Relaxed structures: Imm2 Cu2SnTe3(010) on F-43m GaAs(100)

6 cells of Cu2SnTe3(010) on 10 of GaAs(100), with [100] along [02-1]; the film is strained by +4.6% and −3.2% in the plane and −1.1% along its normal. The learned potential PET-MAD placed the film on the substrate, for up to three pairs of terminations. DFT then relaxed up to 6 Å on each side of the interface, with the rest of the substrate held and the rest of the film rigid, and the same atoms of each slab alone.

The interface (80 As, 24 Cu, 80 Ga, 12 Sn and 36 Te atoms), relaxed in r2SCAN+rVV10:
232
Lattice="-3.9949 11.9848 0 -11.9848 -3.9949 0 0 0 50.4" pbc="T T F"
As -7.987 -2.018 7.456
As -11.982 1.977 7.456
As -3.993 1.977 7.456
As -7.987 5.972 7.456
As -3.993 9.967 7.456
Ga -9.488 -2.001 9.241
Ga -6.496 -2.001 9.248
Ga -13.483 1.994 9.241
Ga -10.49 1.994 9.248
Ga -5.493 1.994 9.241
Ga -2.501 1.994 9.248
Ga -14.485 5.989 9.248
Ga -9.488 5.989 9.241
Ga -6.496 5.989 9.248
Ga -5.493 9.984 9.241
As -9.986 -0.004 10.569
As -5.993 -0.001 10.567
As -1.997 -0.004 10.569
As -13.981 3.991 10.569
As -9.988 3.994 10.567
As -5.991 3.991 10.569
As -1.999 3.994 10.567
As -13.983 7.989 10.567
As -9.986 7.986 10.569
As -5.993 7.989 10.567
Ga -11.985 -3.973 12.001
Ga -11.986 -0.021 12
Ga -7.99 0.022 12.001
Ga -3.996 -0.021 12
Ga -11.985 4.017 12.001
Ga -7.991 3.974 12
Ga -3.995 4.017 12.001
Ga -11.986 7.969 12
Ga -7.99 8.012 12.001
Ga -3.996 7.969 12
As -11.985 -1.998 13.415
As -7.99 -1.997 13.415
As -11.985 1.998 13.415
As -7.99 1.998 13.415
As -3.995 1.998 13.415
As -11.985 5.992 13.415
As -7.99 5.992 13.415
As -3.995 5.992 13.415
As -7.99 9.987 13.415
As -3.995 9.987 13.415
Ga -9.987 -1.997 14.828
Ga -5.992 -1.998 14.828
Ga -9.987 1.998 14.828
Ga -5.992 1.998 14.828
Ga -1.998 1.998 14.828
Ga -13.982 5.992 14.828
Ga -9.987 5.992 14.828
Ga -5.992 5.992 14.828
Ga -1.998 5.992 14.828
Ga -5.992 9.987 14.828
As -9.987 0 16.24
As -5.992 0 16.24
As -1.997 0 16.24
As -13.982 3.995 16.24
As -9.987 3.995 16.24
As -5.992 3.995 16.24
As -1.997 3.995 16.24
As -13.982 7.99 16.24
As -9.987 7.99 16.24
As -5.992 7.99 16.24
Ga -11.985 0 17.653
Ga -7.99 0 17.653
Ga -3.995 0 17.653
Ga 0 0 17.653
Ga -11.985 3.995 17.653
Ga -7.99 3.995 17.653
Ga -3.995 3.995 17.653
Ga -11.985 7.99 17.653
Ga -7.99 7.99 17.653
Ga -3.995 7.99 17.653
As -11.985 -1.998 19.065
As -7.99 -1.997 19.065
As -11.985 1.998 19.065
As -7.99 1.998 19.065
As -3.995 1.998 19.065
As -11.985 5.992 19.065
As -7.99 5.992 19.065
As -3.995 5.992 19.065
As -7.99 9.987 19.065
As -3.995 9.987 19.065
Ga -9.987 -1.997 20.478
Ga -5.992 -1.998 20.478
Ga -9.987 1.998 20.478
Ga -5.992 1.998 20.478
Ga -1.998 1.998 20.478
Ga -13.982 5.992 20.478
Ga -9.987 5.992 20.478
Ga -5.992 5.992 20.478
Ga -1.998 5.992 20.478
Ga -5.992 9.987 20.478
As -9.987 0 21.89
As -5.992 0 21.89
As -1.997 0 21.89
As -13.982 3.995 21.89
As -9.987 3.995 21.89
As -5.992 3.995 21.89
As -1.997 3.995 21.89
As -13.982 7.99 21.89
As -9.987 7.99 21.89
As -5.992 7.99 21.89
Ga -11.985 0 23.302
Ga -7.99 0 23.302
Ga -3.995 0 23.302
Ga 0 0 23.302
Ga -11.985 3.995 23.302
Ga -7.99 3.995 23.302
Ga -3.995 3.995 23.302
Ga -11.985 7.99 23.302
Ga -7.99 7.99 23.302
Ga -3.995 7.99 23.302
As -11.986 -2 24.703
As -7.972 -1.997 24.706
As -11.978 2.006 24.717
As -8.031 2.006 24.717
As -3.996 2.009 24.69
As -12.031 5.989 24.721
As -7.976 5.973 24.713
As -4.02 5.998 24.733
As -7.995 9.992 24.701
As -3.951 9.984 24.711
Ga -9.978 -2.05 26.094
Ga -5.983 -1.953 26.144
Ga -2.008 2.011 26.107
Ga -13.979 2.1 26.107
Ga -6.004 2.065 26.067
Ga -10.006 5.938 26.072
Ga -5.969 9.952 26.056
Ga -10.018 2.002 26.189
Ga -13.992 5.996 26.23
Ga -6.011 5.951 26.194
As -1.924 -0.04 27.438
As -9.969 7.957 27.427
As -9.902 -0.084 27.522
As -5.954 0.125 27.489
As -2.007 4.088 27.472
As -6.011 8.005 27.519
As -5.995 3.93 27.625
As -10.06 4.015 27.586
As -13.937 8.026 27.634
As -14.042 3.994 27.683
Ga -11.98 -0.42 28.698
Ga -3.906 -0.018 28.82
Ga -8.03 8.072 28.876
Ga -12.005 -3.912 28.978
Ga -7.89 0.174 29.001
Ga -8.056 3.836 29.014
Ga -3.923 4.112 29.007
Ga -11.839 7.85 28.96
Ga -12.035 4.306 29.099
Ga -4.124 7.881 29.065
As -8.958 1.951 30.23
As -8.275 10.065 30.293
As -12.353 -1.962 30.484
Te -7.056 -1.963 30.46
Te -3.049 1.978 30.527
As -4.55 5.93 30.536
Te -7.802 6.02 30.536
As -11.992 6.147 30.631
Te -4.218 9.998 30.7
Te -12.968 2.661 31.502
Cu -9.971 6.091 31.801
Cu -6.488 10.522 31.786
Te -6.012 1.508 31.976
Cu -3.32 7.634 32.003
Cu -2.927 5.119 32.101
Cu -8.393 1.87 32.449
Cu -7.246 -0.583 32.636
Sn -13.326 7.363 33.684
Sn -10.817 -0.694 33.841
Sn -5.916 5.118 33.784
Sn -7.287 8.936 33.81
Te -1.98 -0.319 34.099
Sn -11.789 3.452 34.067
Sn -4.292 1.307 34.177
Te -10.685 6.085 34.245
Te -4.618 7.767 34.213
Te -3.242 3.957 34.313
Te -8.244 -1.971 34.439
Te -9.531 1.863 34.586
Te -14.474 6.866 36.341
Cu -6.584 -1.605 36.419
Cu -0.594 0.328 36.371
Te -5.887 0.862 36.45
Te -13.263 2.906 36.435
Te -7.176 4.913 36.397
Cu -9.255 6.41 36.414
Cu -3.318 8.436 36.371
Te -8.526 8.86 36.413
Te -11.906 -1.192 36.458
Cu -7.855 2.48 36.514
Cu -1.884 4.426 36.47
Te -8.277 -2.154 38.245
Te -2.285 -0.157 38.245
Te -9.609 1.841 38.245
Te -3.616 3.838 38.245
Te -10.94 5.835 38.245
Te -4.948 7.833 38.245
Cu -10.312 -0.614 38.373
Cu -4.32 1.383 38.373
Cu -11.644 3.381 38.373
Cu -5.652 5.378 38.373
Cu -12.976 7.376 38.373
Cu -6.983 9.373 38.373
Te -11.672 -1.072 40.526
Te -5.68 0.926 40.526
Te -13.004 2.923 40.526
Te -7.011 4.921 40.526
Te -14.335 6.918 40.526
Te -8.343 8.915 40.526
Sn -6.821 -1.676 40.578
Sn -0.829 0.322 40.578
Sn -8.153 2.319 40.578
Sn -2.16 4.316 40.578
Sn -9.484 6.314 40.578
Sn -3.492 8.311 40.578
Cu -9.876 -0.489 42.183
Cu -3.884 1.508 42.183
Cu -11.208 3.506 42.183
Cu -5.215 5.503 42.183
Cu -12.539 7.501 42.183
Cu -6.547 9.498 42.183
Te -8.133 -2.126 42.944
Te -2.141 -0.128 42.944
Te -9.465 1.869 42.944
Te -3.473 3.867 42.944
Te -10.797 5.864 42.944
Te -4.804 7.862 42.944

The strained slab of Imm2 Cu2SnTe3(010) alone (24 Cu, 12 Sn and 36 Te atoms), relaxed in r2SCAN+rVV10:
72
Lattice="-3.9949 11.9848 0 -11.9848 -3.9949 0 0 0 25.6" pbc="T T F"
Te -11.811 -1.092 7.233
Te -5.818 0.905 7.233
Te -13.142 2.903 7.233
Te -7.149 4.9 7.233
Te -14.474 6.897 7.232
Te -8.482 8.895 7.232
Cu -6.205 -1.444 7.998
Cu -0.213 0.554 7.998
Cu -7.537 2.552 7.998
Cu -1.545 4.549 7.998
Cu -8.869 6.546 7.998
Cu -2.876 8.544 7.998
Te -7.997 -2.039 9.638
Sn -10.484 -0.648 9.592
Te -2.004 -0.041 9.638
Sn -4.491 1.349 9.592
Te -9.328 1.956 9.638
Sn -11.815 3.347 9.593
Te -3.336 3.954 9.638
Sn -5.823 5.345 9.593
Te -10.66 5.951 9.639
Sn -13.147 7.342 9.592
Te -4.668 7.949 9.638
Sn -7.155 9.339 9.592
Cu -6.646 -1.591 11.79
Cu -0.653 0.407 11.79
Cu -7.977 2.404 11.79
Cu -1.985 4.402 11.79
Cu -9.309 6.399 11.79
Cu -3.317 8.397 11.79
Te -11.937 -1.135 11.918
Te -5.944 0.862 11.918
Te -13.269 2.86 11.918
Te -7.276 4.857 11.918
Te -14.6 6.855 11.918
Te -8.608 8.852 11.918
Te -8.273 -2.134 13.694
Te -2.281 -0.137 13.694
Te -9.605 1.861 13.694
Te -3.613 3.858 13.694
Te -10.937 5.855 13.694
Te -4.944 7.853 13.694
Cu -10.309 -0.594 13.823
Cu -4.316 1.403 13.823
Cu -11.64 3.401 13.823
Cu -5.648 5.398 13.823
Cu -12.972 7.396 13.823
Cu -6.98 9.393 13.823
Sn -6.817 -1.656 16.027
Te -11.668 -1.052 15.975
Sn -0.825 0.341 16.027
Te -5.676 0.946 15.975
Sn -8.149 2.339 16.027
Te -13 2.943 15.975
Sn -2.157 4.336 16.027
Te -7.008 4.941 15.975
Sn -9.481 6.334 16.027
Te -14.332 6.938 15.975
Sn -3.488 8.331 16.027
Te -8.339 8.935 15.975
Cu -9.873 -0.469 17.632
Cu -3.88 1.528 17.632
Cu -11.204 3.526 17.632
Cu -5.212 5.523 17.632
Cu -12.536 7.521 17.632
Cu -6.543 9.518 17.632
Te -8.13 -2.106 18.393
Te -2.137 -0.108 18.393
Te -9.461 1.889 18.393
Te -3.469 3.887 18.393
Te -10.793 5.884 18.393
Te -4.801 7.882 18.393

The interface (80 As, 24 Cu, 80 Ga, 12 Sn and 36 Te atoms), relaxed in r2SCAN+rVV10:
232
Lattice="-3.9949 11.9848 0 -11.9848 -3.9949 0 0 0 48" pbc="T T F"
Ga -7.989 -0.001 7.049
Ga 0.001 -0.001 7.049
Ga -11.984 3.994 7.049
Ga -3.994 3.994 7.049
Ga -7.989 7.989 7.049
As -7.993 -2.287 7.143
As -11.991 -1.709 7.144
As -11.988 1.708 7.143
As -3.998 1.708 7.143
As -7.996 2.286 7.144
As -7.993 5.702 7.143
As -11.991 6.281 7.144
As -4.001 6.281 7.144
As -3.998 9.698 7.143
As -7.996 10.276 7.144
Ga -9.991 -2 8.651
Ga -5.997 -1.999 8.65
Ga -9.992 1.996 8.65
Ga -5.996 1.995 8.651
Ga -2.002 1.996 8.65
Ga -13.987 5.991 8.65
Ga -9.991 5.99 8.651
Ga -5.997 5.991 8.65
Ga -2.001 5.99 8.651
Ga -5.996 9.985 8.651
As -9.986 -0.004 10.098
As -5.995 -0.003 10.099
As -1.996 -0.004 10.098
As -13.981 3.991 10.098
As -9.99 3.992 10.099
As -5.991 3.991 10.098
As -2 3.992 10.099
As -13.985 7.987 10.099
As -9.986 7.986 10.098
As -5.995 7.987 10.099
Ga -11.985 0 11.506
Ga -7.99 0 11.506
Ga -3.995 0 11.506
Ga 0 0 11.506
Ga -11.985 3.995 11.506
Ga -7.99 3.995 11.506
Ga -3.995 3.995 11.506
Ga -11.985 7.99 11.506
Ga -7.99 7.99 11.506
Ga -3.995 7.99 11.506
As -11.985 -1.998 12.919
As -7.99 -1.997 12.919
As -11.985 1.998 12.919
As -7.99 1.998 12.919
As -3.995 1.998 12.919
As -11.985 5.992 12.919
As -7.99 5.992 12.919
As -3.995 5.992 12.919
As -7.99 9.987 12.919
As -3.995 9.987 12.919
Ga -9.987 -1.997 14.331
Ga -5.992 -1.998 14.331
Ga -9.987 1.998 14.331
Ga -5.992 1.998 14.331
Ga -1.998 1.998 14.331
Ga -13.982 5.992 14.331
Ga -9.987 5.992 14.331
Ga -5.992 5.992 14.331
Ga -1.998 5.992 14.331
Ga -5.992 9.987 14.331
As -9.987 0 15.744
As -5.992 0 15.744
As -1.997 0 15.744
As -13.982 3.995 15.744
As -9.987 3.995 15.744
As -5.992 3.995 15.744
As -1.997 3.995 15.744
As -13.982 7.99 15.744
As -9.987 7.99 15.744
As -5.992 7.99 15.744
Ga -11.985 0 17.156
Ga -7.99 0 17.156
Ga -3.995 0 17.156
Ga 0 0 17.156
Ga -11.985 3.995 17.156
Ga -7.99 3.995 17.156
Ga -3.995 3.995 17.156
Ga -11.985 7.99 17.156
Ga -7.99 7.99 17.156
Ga -3.995 7.99 17.156
As -11.985 -1.998 18.569
As -7.99 -1.997 18.569
As -11.985 1.998 18.569
As -7.99 1.998 18.569
As -3.995 1.998 18.569
As -11.985 5.992 18.569
As -7.99 5.992 18.569
As -3.995 5.992 18.569
As -7.99 9.987 18.569
As -3.995 9.987 18.569
Ga -9.987 -1.997 19.981
Ga -5.992 -1.998 19.981
Ga -9.987 1.998 19.981
Ga -5.992 1.998 19.981
Ga -1.998 1.998 19.981
Ga -13.982 5.992 19.981
Ga -9.987 5.992 19.981
Ga -5.992 5.992 19.981
Ga -1.998 5.992 19.981
Ga -5.992 9.987 19.981
As -9.987 0 21.393
As -5.992 0 21.393
As -1.997 0 21.393
As -13.982 3.995 21.393
As -9.987 3.995 21.393
As -5.992 3.995 21.393
As -1.997 3.995 21.393
As -13.982 7.99 21.393
As -9.987 7.99 21.393
As -5.992 7.99 21.393
Ga -11.989 0.009 22.794
Ga -7.982 -0.009 22.808
Ga -3.993 -0.036 22.807
Ga -11.984 3.987 22.804
Ga -7.983 3.962 22.802
Ga -4.003 3.983 22.814
Ga -11.999 8.038 22.806
Ga -7.986 8.026 22.808
Ga -3.994 8.001 22.806
Ga -3.993 11.976 22.822
As -7.965 5.991 24.129
As -11.968 -1.98 24.195
As -11.992 1.99 24.22
As -8.011 1.964 24.25
As -4.012 1.95 24.205
As -12.013 6.016 24.16
As -3.989 6.003 24.195
As -7.989 -1.965 24.266
As -7.944 9.997 24.297
As -4.009 9.979 24.263
Ga -9.978 6.132 25.465
Ga -1.987 2.071 25.572
Ga -13.967 6.024 25.633
Ga -2.013 5.952 25.642
Ga -6.002 6.103 25.578
Ga -10.023 -1.806 25.676
Ga -10.024 1.928 25.683
Ga -5.998 1.94 25.659
Ga -9.974 9.937 25.705
Ga -5.933 9.915 25.799
As -10.158 4.117 26.847
As -5.84 4.044 26.934
As -2.393 3.942 27.049
As -14.044 8.075 27.002
As -1.765 0.117 27.142
As -13.858 4.005 27.101
As -9.565 7.898 27.063
As -6.26 7.901 27.242
As -9.884 0.048 27.318
As -6.378 -0.035 27.277
Ga -4.054 0.006 27.548
Ga -11.781 8.146 27.74
Ga -12.203 0.29 27.848
Ga -8.023 3.894 27.805
Ga -4.044 7.559 28.041
Cu -11.892 3.683 28.317
Cu -5.466 -0.718 29.561
Cu -1.403 0.106 29.606
Te -4.945 4.141 29.69
Te -14.927 7.448 29.662
Te -12.974 1.995 29.927
Te -7.115 10.246 29.884
Te -9.28 3.061 30.007
Cu -3.555 6.233 30.085
Te -11.281 9.414 30.087
Cu -7.318 4.649 30.377
Cu -9.747 -2.56 30.613
Te -1.819 1.597 31.881
Te -5.785 0.464 32.012
Te -12.121 5.096 32.057
Te -8.059 6.366 32.128
Te -4.084 7.676 32.143
Sn -12.639 0.236 32.171
Sn -8.379 1.578 32.214
Sn -4.365 2.997 32.209
Sn -14.737 6.289 32.223
Sn -10.706 7.516 32.15
Sn -6.694 8.848 32.239
Te -10.012 -0.789 32.318
Cu -1.53 0.494 34.227
Cu -11.597 3.813 34.246
Cu -5.506 -0.843 34.254
Cu -7.606 5.061 34.316
Cu -3.6 6.384 34.346
Cu -9.471 -2.263 34.386
Te -11.012 9.071 34.449
Te -13.124 1.746 34.474
Te -9.139 3.029 34.471
Te -5.147 4.369 34.533
Te -7.047 10.418 34.493
Te -15.073 7.756 34.567
Te -10.086 -0.612 36.234
Te -6.091 0.72 36.234
Te -2.096 2.052 36.234
Te -12.083 5.381 36.234
Te -8.088 6.713 36.234
Te -4.093 8.044 36.234
Cu -12.539 0.093 36.363
Cu -8.544 1.424 36.363
Cu -4.549 2.756 36.363
Cu -14.536 6.085 36.363
Cu -10.541 7.417 36.363
Cu -6.547 8.748 36.363
Te -12.989 1.455 38.515
Te -8.994 2.787 38.515
Te -4.999 4.118 38.515
Te -14.986 7.447 38.515
Te -10.991 8.779 38.515
Te -6.996 10.111 38.515
Sn -9.595 -2.063 38.567
Sn -5.6 -0.732 38.567
Sn -1.605 0.6 38.567
Sn -11.592 3.929 38.567
Sn -7.597 5.261 38.567
Sn -3.603 6.592 38.567
Cu -12.377 -0.331 40.172
Cu -8.382 1 40.172
Cu -4.387 2.332 40.172
Cu -14.375 5.661 40.172
Cu -10.38 6.993 40.172
Cu -6.385 8.324 40.172
Te -10.023 -0.744 40.934
Te -6.028 0.588 40.934
Te -2.033 1.92 40.934
Te -12.02 5.249 40.934
Te -8.025 6.58 40.934
Te -4.03 7.912 40.934
